Relaxed crystal structures

ZrTe2 (P-3c1), relaxed in r2SCAN+rVV10:
{"group": "P-3c1", "cell": {"a": 14.394, "c": 14.259}, "sites": [["Zr", "2b", 0, 0, 0], ["Zr", "12g", 0.0772, 0.3077, -0.001], ["Zr", "12g", 0.1547, 0.6164, 0.0001], ["Te", "4d", "1/3", "2/3", -0.1256], ["Te", "12g", 0.1273, 0.1799, 0.124], ["Te", "12g", 0.2055, 0.4876, 0.1245], ["Te", "12g", 0.3582, 0.1018, 0.1245], ["Te", "12g", 0.4365, 0.4101, 0.1224]]}

TiTe2 (P-31c), relaxed in r2SCAN+rVV10:
{"group": "P-31c", "cell": {"a": 13.591, "c": 14.124}, "sites": [["Ti", "2b", 0, 0, 0], ["Ti", "12i", 0.0771, 0.3081, 0.0011], ["Ti", "12i", 0.153, 0.6159, -0.0004], ["Te", "4f", "1/3", "2/3", -0.1188], ["Te", "12i", 0.1297, 0.1795, 0.1204], ["Te", "12i", 0.2042, 0.4876, 0.1204], ["Te", "12i", 0.3585, 0.1029, 0.1218], ["Te", "12i", 0.4356, 0.4103, 0.1216]]}
